Relaxed crystal structures

Rb2AgErCl6 (Fm-3m), relaxed in r2SCAN+rVV10:
{"group": "Fm-3m", "cell": {"a": 10.496}, "sites": [["Rb", "8c", 0.25, 0.25, 0.25], ["Ag", "4a", 0, 0, 0], ["Er", "4b", 0.5, 0.5, 0.5], ["Cl", "24e", 0.2543, 0, 0]]}
